Relaxed structures from a DFT study of an adlayer of atomic Co on Al/Co-terminated CoAl(110)

They can include metastable forms and reference structures, such as a clean host or a free molecule. Learned potentials proposed many of the starting structures, and made any amorphous part.

A slab (Al32Co49, net moment 35.4 μB), relaxed in rev-vdW-DF2 with the first 32 atoms held:
81
Lattice="9.8332 0 0 -3.2777 9.2708 0 0 0 22.5" pbc="T T F"
Al 0 0 6
Co 2.458 0 6
Al 4.917 0 6
Co 7.375 0 6
Co -0.819 2.318 6
Al 1.639 2.318 6
Co 4.097 2.318 6
Al 6.555 2.318 6
Al -1.639 4.635 6
Co 0.819 4.635 6
Al 3.278 4.635 6
Co 5.736 4.635 6
Co -2.458 6.953 6
Al 0 6.953 6
Co 2.458 6.953 6
Al 4.917 6.953 6
Co 0.819 1.159 8.007
Al 3.278 1.159 8.007
Co 5.736 1.159 8.007
Al 8.194 1.159 8.007
Al 0 3.477 8.007
Co 2.458 3.477 8.007
Al 4.917 3.477 8.007
Co 7.375 3.477 8.007
Co -0.819 5.794 8.007
Al 1.639 5.794 8.007
Co 4.097 5.794 8.007
Al 6.555 5.794 8.007
Al -1.639 8.112 8.007
Co 0.819 8.112 8.007
Al 3.278 8.112 8.007
Co 5.736 8.112 8.007
Al 0.001 0.004 10.011
Co 2.463 0.006 10.028
Al 4.912 0.003 10.026
Co 7.373 0.003 10.02
Co -0.817 2.315 10.02
Al 1.644 2.314 10.026
Co 4.093 2.312 10.028
Al 6.555 2.314 10.011
Al -1.632 4.631 10.002
Co 0.823 4.635 10.02
Al 3.275 4.633 10.011
Co 5.739 4.64 9.997
Co 7.372 6.948 9.997
Al 0.003 6.955 10.011
Co 2.455 6.954 10.02
Al 4.91 6.958 10.002
Al 8.195 1.159 12.044
Al 0.022 3.461 12.035
Al 4.941 3.51 11.982
Co 7.394 3.482 12.036
Co -0.818 5.774 12.036
Al 1.639 5.794 12.044
Co 4.096 5.814 12.035
Al 6.556 5.794 11.998
Al -1.663 8.078 11.982
Al 3.256 8.127 12.035
Co 5.717 8.107 12.036
Co 0.831 1.143 12.067
Al 3.278 1.159 12.136
Co 5.725 1.175 12.067
Co 2.477 3.471 12.067
Co 0.801 8.117 12.067
Co 7.308 0.021 14.016
Co -0.751 2.296 14.016
Co 6.624 2.346 13.986
Co -1.611 4.616 13.978
Co 0.864 4.578 14.016
Co 3.284 4.709 13.986
Co 5.769 4.679 13.986
Co -0.004 6.878 13.986
Co 7.345 6.909 13.986
Co 2.416 7.01 14.016
Co 4.891 6.971 13.977
Co 6.488 9.241 13.986
Co 4.857 0.043 14.058
Co 1.7 2.274 14.058
Co 4.264 2.552 14.056
Co -0.984 9.035 14.056
Co 3.278 1.159 15.482

A slab (Al32Co49, net moment 35.4 μB), relaxed in rev-vdW-DF2 with the first 32 atoms held:
81
Lattice="9.8332 0 0 -3.2777 9.2708 0 0 0 22.5" pbc="T T F"
Al 0 0 6
Co 2.458 0 6
Al 4.917 0 6
Co 7.375 0 6
Co -0.819 2.318 6
Al 1.639 2.318 6
Co 4.097 2.318 6
Al 6.555 2.318 6
Al -1.639 4.635 6
Co 0.819 4.635 6
Al 3.278 4.635 6
Co 5.736 4.635 6
Co -2.458 6.953 6
Al 0 6.953 6
Co 2.458 6.953 6
Al 4.917 6.953 6
Co 0.819 1.159 8.007
Al 3.278 1.159 8.007
Co 5.736 1.159 8.007
Al 8.194 1.159 8.007
Al 0 3.477 8.007
Co 2.458 3.477 8.007
Al 4.917 3.477 8.007
Co 7.375 3.477 8.007
Co -0.819 5.794 8.007
Al 1.639 5.794 8.007
Co 4.097 5.794 8.007
Al 6.555 5.794 8.007
Al -1.639 8.112 8.007
Co 0.819 8.112 8.007
Al 3.278 8.112 8.007
Co 5.736 8.112 8.007
Co -0.816 2.322 9.997
Al 1.645 2.313 10.002
Co 4.101 2.317 10.02
Al 6.552 2.316 10.011
Co 0.816 4.631 9.997
Al 3.281 4.637 10.012
Co 5.732 4.636 10.02
Al 8.188 4.64 10.002
Al 0.001 6.957 10.011
Co 2.462 6.959 10.028
Al 4.912 6.957 10.026
Co 7.373 6.956 10.02
Co -0.818 9.268 10.02
Al 1.644 9.268 10.026
Co 4.093 9.265 10.028
Al 6.555 9.267 10.011
Al 3.299 1.143 12.035
Co 0.838 1.164 12.035
Al 8.218 1.193 11.982
Al 0 3.477 11.998
Co 2.459 3.457 12.036
Al 4.916 3.477 12.044
Co 7.373 3.497 12.036
Co -0.839 5.789 12.036
Al 1.615 5.76 11.982
Al 6.533 5.81 12.035
Al -1.639 8.112 12.044
Co 5.754 1.153 12.067
Co 4.079 5.8 12.068
Co 0.83 8.097 12.066
Al 3.277 8.112 12.136
Co 5.724 8.128 12.067
Co 0.068 0.029 13.986
Co 1.665 2.297 13.977
Co 4.14 2.261 14.015
Co -0.788 2.361 13.986
Co 6.561 2.391 13.986
Co 0.79 4.591 13.986
Co 3.274 4.561 13.986
Co 5.694 4.691 14.015
Co 8.169 4.654 13.977
Co -0.065 6.923 13.986
Co 7.31 6.974 14.015
Co -0.751 9.248 14.015
Co 7.54 0.233 14.055
Co 2.296 6.72 14.055
Co 4.858 6.996 14.059
Co 1.701 9.226 14.059
Co 3.28 8.111 15.484

A slab (Al32Co50, net moment 34 μB), relaxed in rev-vdW-DF2 with the first 32 atoms held:
82
Lattice="9.8332 0 0 -3.2777 9.2708 0 0 0 22.5" pbc="T T F"
Al 0 0 6
Co 2.458 0 6
Al 4.917 0 6
Co 7.375 0 6
Co -0.819 2.318 6
Al 1.639 2.318 6
Co 4.097 2.318 6
Al 6.555 2.318 6
Al -1.639 4.635 6
Co 0.819 4.635 6
Al 3.278 4.635 6
Co 5.736 4.635 6
Co -2.458 6.953 6
Al 0 6.953 6
Co 2.458 6.953 6
Al 4.917 6.953 6
Co 0.819 1.159 8.007
Al 3.278 1.159 8.007
Co 5.736 1.159 8.007
Al 8.194 1.159 8.007
Al 0 3.477 8.007
Co 2.458 3.477 8.007
Al 4.917 3.477 8.007
Co 7.375 3.477 8.007
Co -0.819 5.794 8.007
Al 1.639 5.794 8.007
Co 4.097 5.794 8.007
Al 6.555 5.794 8.007
Al -1.639 8.112 8.007
Co 0.819 8.112 8.007
Al 3.278 8.112 8.007
Co 5.736 8.112 8.007
Al 0.02 0.001 10.023
Co 7.375 0.011 10.002
Co -0.817 2.314 10.004
Al 1.65 2.302 10.036
Co 4.092 2.303 10.049
Al 6.552 2.319 9.995
Co 0.812 4.632 10.001
Al 3.265 4.622 9.99
Co 5.726 4.641 9.992
Al 8.184 4.633 9.98
Co -2.453 6.966 10.023
Al 0 6.964 10.033
Co 2.448 6.955 10.003
Al 4.914 6.961 9.965
Co 2.472 -0.001 10.088
Al 4.911 0.004 10.054
Co 4.058 5.844 11.938
Al 8.247 1.159 12.03
Al 0.005 3.459 12.002
Co 2.461 3.482 12.028
Al 4.908 3.532 12.008
Co 7.356 3.492 11.986
Co -0.887 5.763 11.976
Al 1.627 5.756 12.028
Al 6.524 5.805 12.007
Al 3.265 8.139 12.019
Co 5.685 8.088 11.963
Co 0.834 1.149 12.059
Co 5.782 1.232 12.054
Co 0.845 8.077 12.115
Al -1.624 8.108 12.183
Al 3.319 1.145 12.274
Co 3.615 4.726 13.946
Co 4.99 6.718 13.944
Co 5.275 0.072 14.038
Co 7.147 2.22 14.012
Co -1.361 4.272 13.961
Co 1.111 4.274 14.045
Co 0.094 6.255 13.992
Co 2.495 6.929 14.003
Co 4.288 9.123 14.005
Co -0.257 2.076 14.089
Co 6.098 4.522 14.067
Co -2.277 6.527 14.105
Co 6.499 8.62 14.051
Co 4.857 2.469 14.171
Co 1.635 0.688 14.3
Co 2.573 2.658 14.299
Co -0.09 8.372 14.327
Co 3.734 0.979 15.529

A slab (Al32Co50, net moment 37.5 μB), relaxed in rev-vdW-DF2 with the first 32 atoms held:
82
Lattice="9.8332 0 0 -3.2777 9.2708 0 0 0 22.5" pbc="T T F"
Al 0 0 6
Co 2.458 0 6
Al 4.917 0 6
Co 7.375 0 6
Co -0.819 2.318 6
Al 1.639 2.318 6
Co 4.097 2.318 6
Al 6.555 2.318 6
Al -1.639 4.635 6
Co 0.819 4.635 6
Al 3.278 4.635 6
Co 5.736 4.635 6
Co -2.458 6.953 6
Al 0 6.953 6
Co 2.458 6.953 6
Al 4.917 6.953 6
Co 0.819 1.159 8.007
Al 3.278 1.159 8.007
Co 5.736 1.159 8.007
Al 8.194 1.159 8.007
Al 0 3.477 8.007
Co 2.458 3.477 8.007
Al 4.917 3.477 8.007
Co 7.375 3.477 8.007
Co -0.819 5.794 8.007
Al 1.639 5.794 8.007
Co 4.097 5.794 8.007
Al 6.555 5.794 8.007
Al -1.639 8.112 8.007
Co 0.819 8.112 8.007
Al 3.278 8.112 8.007
Co 5.736 8.112 8.007
Al 0.008 0.005 10.013
Co 2.462 0.005 10.029
Al 4.916 0.008 10.004
Co 7.379 0 10.008
Co -0.817 2.316 10.018
Al 1.638 2.313 10.032
Co 4.085 2.314 10.023
Al 6.549 2.308 9.989
Al -1.624 4.641 10.015
Co 0.826 4.632 10.034
Al 3.273 4.638 10.014
Co 5.742 4.643 9.996
Al -0.004 6.944 10.024
Co 7.369 6.95 10.009
Co 2.453 6.952 10.018
Al 4.911 6.951 10.001
Al 8.196 1.147 12.034
Co 5.724 1.174 12.04
Co 7.366 3.442 11.967
Al 4.933 3.512 11.969
Co 4.1 5.815 12.044
Al 6.569 5.784 12.03
Al -1.649 8.069 12.006
Al 3.269 8.131 12.014
Co 5.724 8.099 12.02
Co 0.831 8.154 12.003
Co 0.829 1.138 12.083
Al 3.274 1.168 12.134
Al 0.008 3.459 12.062
Co 2.468 3.48 12.069
Co -0.813 5.769 12.095
Al 1.634 5.808 12.071
Co 7.322 0.001 14.004
Co 4.859 0.073 14.041
Co -0.736 2.215 14.027
Co 6.604 2.303 13.967
Co 4.256 2.574 14.046
Co 8.085 4.399 13.98
Co 3.239 4.723 13.994
Co 5.716 4.657 13.999
Co 2.519 7.035 14.017
Co 4.965 6.958 13.978
Co 0.15 7.08 13.993
Co 6.499 9.17 13.989
Co 1.694 2.317 14.071
Co 0.811 4.608 14.088
Co -2.381 6.851 14.072
Co -0.993 9.096 14.063
Co 3.302 1.19 15.485
Co -0.786 5.715 15.485

A slab (Al32Co50, net moment 33.4 μB), relaxed in rev-vdW-DF2 with the first 32 atoms held:
82
Lattice="9.8332 0 0 -3.2777 9.2708 0 0 0 22.5" pbc="T T F"
Al 0 0 6
Co 2.458 0 6
Al 4.917 0 6
Co 7.375 0 6
Co -0.819 2.318 6
Al 1.639 2.318 6
Co 4.097 2.318 6
Al 6.555 2.318 6
Al -1.639 4.635 6
Co 0.819 4.635 6
Al 3.278 4.635 6
Co 5.736 4.635 6
Co -2.458 6.953 6
Al 0 6.953 6
Co 2.458 6.953 6
Al 4.917 6.953 6
Co 0.819 1.159 8.007
Al 3.278 1.159 8.007
Co 5.736 1.159 8.007
Al 8.194 1.159 8.007
Al 0 3.477 8.007
Co 2.458 3.477 8.007
Al 4.917 3.477 8.007
Co 7.375 3.477 8.007
Co -0.819 5.794 8.007
Al 1.639 5.794 8.007
Co 4.097 5.794 8.007
Al 6.555 5.794 8.007
Al -1.639 8.112 8.007
Co 0.819 8.112 8.007
Al 3.278 8.112 8.007
Co 5.736 8.112 8.007
Al 4.91 0.018 9.974
Co -0.821 2.321 9.984
Al 1.628 2.296 10.018
Co 4.082 2.328 10.006
Al 6.537 2.318 9.974
Co 0.823 4.634 9.997
Al -1.638 4.651 10.038
Al 3.295 4.654 10.019
Al -0.014 6.947 10.038
Al 4.933 6.931 10.034
Co 2.454 6.953 9.984
Al -3.252 9.262 10.033
Co 4.106 9.265 9.961
Co 5.747 4.649 10.053
Co -2.452 6.948 10.096
Co -0.828 9.256 10.052
Al 8.183 1.159 11.9
Al 3.273 8.124 11.897
Al 3.27 1.189 12.027
Co 5.731 1.163 11.995
Al -0.015 3.442 11.989
Co 7.31 3.423 11.982
Co 2.415 3.507 11.974
Al 4.885 3.473 12.026
Al 1.667 5.82 11.992
Co 5.733 8.114 12.014
Co 0.849 8.191 11.984
Co -0.752 5.746 12.122
Co 0.787 1.141 12.157
Co 4.103 5.832 12.166
Al 6.601 5.756 12.265
Al -1.588 8.081 12.262
Co 8.77 0.341 14.045
Co 7.065 1.807 13.964
Co 2.204 2.257 14.008
Co 3.524 4.122 14.009
Co 8.345 4.064 13.954
Co 0.984 4.514 13.981
Co 0.587 7 13.955
Co 4.24 7.819 14.035
Co 2.298 8.963 13.966
Co 4.641 1.932 14.085
Co 6.591 7.508 14.123
Co -0.068 2.346 14.241
Co 6.053 3.825 14.159
Co 0.051 9.239 14.161
Co 2.675 6.228 14.252
Co 1.17 0.175 14.408
Co 5.146 5.788 14.425
Co -1.459 6.243 14.369

A slab (Al32Co50, net moment 33.7 μB), relaxed in rev-vdW-DF2 with the first 32 atoms held:
82
Lattice="9.8332 0 0 -3.2777 9.2708 0 0 0 22.5" pbc="T T F"
Al 0 0 6
Co 2.458 0 6
Al 4.917 0 6
Co 7.375 0 6
Co -0.819 2.318 6
Al 1.639 2.318 6
Co 4.097 2.318 6
Al 6.555 2.318 6
Al -1.639 4.635 6
Co 0.819 4.635 6
Al 3.278 4.635 6
Co 5.736 4.635 6
Co -2.458 6.953 6
Al 0 6.953 6
Co 2.458 6.953 6
Al 4.917 6.953 6
Co 0.819 1.159 8.007
Al 3.278 1.159 8.007
Co 5.736 1.159 8.007
Al 8.194 1.159 8.007
Al 0 3.477 8.007
Co 2.458 3.477 8.007
Al 4.917 3.477 8.007
Co 7.375 3.477 8.007
Co -0.819 5.794 8.007
Al 1.639 5.794 8.007
Co 4.097 5.794 8.007
Al 6.555 5.794 8.007
Al -1.639 8.112 8.007
Co 0.819 8.112 8.007
Al 3.278 8.112 8.007
Co 5.736 8.112 8.007
Al 4.923 0.004 10
Al 1.632 2.302 9.986
Co 4.089 2.321 10.004
Al 6.54 2.312 9.991
Co 9.008 2.328 9.978
Co 0.808 4.637 9.986
Al 3.28 4.644 9.983
Co 5.738 4.644 10.042
Al 8.185 4.654 10.03
Al 4.929 6.946 10.04
Al -0.008 6.957 10.048
Co 2.463 6.967 10.009
Al -3.26 9.264 10.013
Co -0.819 9.255 10.047
Co 4.098 9.261 9.999
Co -2.449 6.95 10.088
Al 8.208 1.19 11.937
Co 2.41 3.497 11.939
Co 5.73 1.144 12.021
Co 0.817 1.172 12.021
Al 3.272 1.187 12.023
Al -0.017 3.457 11.986
Al 4.884 3.467 12.039
Co 7.308 3.461 11.993
Al 1.611 5.8 11.972
Co 4.036 5.772 12.019
Co 0.888 8.181 12.037
Co 5.753 8.155 11.994
Co -0.813 5.755 12.125
Al 3.357 8.095 12.102
Al 6.54 5.798 12.232
Al -1.599 8.092 12.244
Co 6.917 1.972 13.964
Co -0.393 2.12 14.044
Co 2.01 2.295 13.956
Co 8.316 4.13 13.978
Co 3.376 4.219 13.963
Co 0.917 4.53 13.978
Co 0.408 7.011 13.989
Co 8.157 0.071 14.063
Co 4.514 2.015 14.076
Co 2.618 6.516 14.064
Co 2.323 9.037 14.102
Co 3.202 0.008 14.152
Co 0.927 0.214 14.23
Co 5.97 4.053 14.163
Co 4.863 5.981 14.23
Co 6.349 7.579 14.191
Co -1.677 6.327 14.327
Co 3.977 7.803 15.382

A slab (Al32Co53, net moment 40.4 μB), relaxed in rev-vdW-DF2 with the first 32 atoms held:
85
Lattice="9.8332 0 0 -3.2777 9.2708 0 0 0 22.5" pbc="T T F"
Al 0 0 6
Co 2.458 0 6
Al 4.917 0 6
Co 7.375 0 6
Co -0.819 2.318 6
Al 1.639 2.318 6
Co 4.097 2.318 6
Al 6.555 2.318 6
Al -1.639 4.635 6
Co 0.819 4.635 6
Al 3.278 4.635 6
Co 5.736 4.635 6
Co -2.458 6.953 6
Al 0 6.953 6
Co 2.458 6.953 6
Al 4.917 6.953 6
Co 0.819 1.159 8.007
Al 3.278 1.159 8.007
Co 5.736 1.159 8.007
Al 8.194 1.159 8.007
Al 0 3.477 8.007
Co 2.458 3.477 8.007
Al 4.917 3.477 8.007
Co 7.375 3.477 8.007
Co -0.819 5.794 8.007
Al 1.639 5.794 8.007
Co 4.097 5.794 8.007
Al 6.555 5.794 8.007
Al -1.639 8.112 8.007
Co 0.819 8.112 8.007
Al 3.278 8.112 8.007
Co 5.736 8.112 8.007
Co 2.449 0.022 10.008
Co -0.816 2.322 9.995
Al 1.653 2.343 10.019
Co 4.092 2.302 10.012
Al 6.561 2.29 10.001
Co 0.829 4.648 10.001
Al 3.291 4.633 9.99
Co 5.76 4.633 10.008
Al -1.619 4.657 10.019
Al 4.911 6.944 10.033
Co 7.362 6.943 10.012
Al -0.006 6.965 9.99
Co 2.468 6.967 10.037
Al 1.633 9.263 10.033
Al 6.528 9.267 10.001
Co 4.074 9.238 10.058
Co 0.756 1.213 11.947
Co 7.448 3.435 11.947
Co 5.692 1.136 12.041
Al 4.982 3.435 11.964
Al 0.031 3.519 12.015
Co 4.104 5.735 12.002
Al 1.636 5.789 11.983
Co 0.762 8.098 12.002
Co 5.73 8.062 12.04
Al -1.699 8.159 11.965
Al 3.202 1.126 12.136
Al 8.15 1.096 12.059
Co 2.537 3.529 12.06
Al 6.55 5.712 12.135
Co -0.796 5.884 12.06
Al 3.247 8.067 12.352
Co 1.639 2.422 13.917
Co -1.54 4.669 13.917
Co 4.336 2.221 14.032
Co 9.005 2.304 13.957
Co 4.927 6.742 14.007
Co 7.204 7.146 14.033
Co 1.437 9.21 14.008
Co 0.775 0.331 14.098
Co 6.61 3.156 14.098
Co 2.848 5.59 14.122
Co 1.047 6.866 14.122
Co 6.715 0.961 14.219
Co 0.735 4.515 14.184
Co 4.755 4.453 14.153
Co -0.663 8.284 14.153
Co 5.225 8.969 14.219
Co 3.096 7.852 14.931
Co 2.853 0.967 15.25
Co 2.913 3.613 15.331
Co 6.518 5.329 15.25
Co -0.841 6.268 15.33

A slab (Al32Co53, net moment 39.6 μB), relaxed in rev-vdW-DF2 with the first 32 atoms held:
85
Lattice="9.8332 0 0 -3.2777 9.2708 0 0 0 22.5" pbc="T T F"
Al 0 0 6
Co 2.458 0 6
Al 4.917 0 6
Co 7.375 0 6
Co -0.819 2.318 6
Al 1.639 2.318 6
Co 4.097 2.318 6
Al 6.555 2.318 6
Al -1.639 4.635 6
Co 0.819 4.635 6
Al 3.278 4.635 6
Co 5.736 4.635 6
Co -2.458 6.953 6
Al 0 6.953 6
Co 2.458 6.953 6
Al 4.917 6.953 6
Co 0.819 1.159 8.007
Al 3.278 1.159 8.007
Co 5.736 1.159 8.007
Al 8.194 1.159 8.007
Al 0 3.477 8.007
Co 2.458 3.477 8.007
Al 4.917 3.477 8.007
Co 7.375 3.477 8.007
Co -0.819 5.794 8.007
Al 1.639 5.794 8.007
Co 4.097 5.794 8.007
Al 6.555 5.794 8.007
Al -1.639 8.112 8.007
Co 0.819 8.112 8.007
Al 3.278 8.112 8.007
Co 5.736 8.112 8.007
Co 2.448 0.007 10
Al 4.91 0.005 10.027
Co -0.81 2.307 10.006
Co 4.087 2.325 10.001
Al 6.553 2.311 9.99
Al -1.629 4.629 9.995
Co 0.833 4.631 10.006
Al 3.281 4.648 10.006
Co 5.761 4.66 10.015
Co 7.36 6.922 10.015
Al 0.006 6.958 9.99
Co 2.466 6.983 10.041
Al 4.913 6.956 10.021
Co 4.072 9.254 10.041
Al 6.545 9.264 10.006
Al 1.639 2.317 10.061
Al 8.143 1.147 12.012
Al 3.223 1.197 12.032
Co 5.678 1.208 12.008
Al 0.067 3.43 12.026
Co 7.432 3.448 11.953
Al 4.975 3.52 11.955
Co -0.774 5.75 11.952
Al 1.634 5.847 12.013
Co 4.099 5.822 12.004
Al -1.66 8.042 11.955
Co 5.711 8.102 12.004
Co 0.754 8.15 12.008
Co 0.756 1.056 12.094
Co 2.534 3.571 12.092
Al 6.589 5.771 12.307
Al 3.223 8.151 12.346
Co -1.413 4.476 13.893
Co 4.702 0.152 14.027
Co 1.638 2.319 13.956
Co 4.233 2.396 13.977
Co 4.913 6.955 13.964
Co -0.848 9.117 13.977
Co 9.017 2.264 14.059
Co 6.504 3.397 14.121
Co 0.872 4.65 14.059
Co 4.704 4.67 14.126
Co -1.034 6.643 14.12
Co 6.999 7.915 14.125
Co 6.649 1.236 14.192
Co 2.835 5.952 14.163
Co 1.051 7.226 14.192
Co 5.167 9.25 14.163
Co 6.68 5.707 14.929
Co 3.184 8.178 14.963
Co 0.595 0.719 15.189
Co 2.8 3.835 15.191
Co 3.016 1.344 15.597
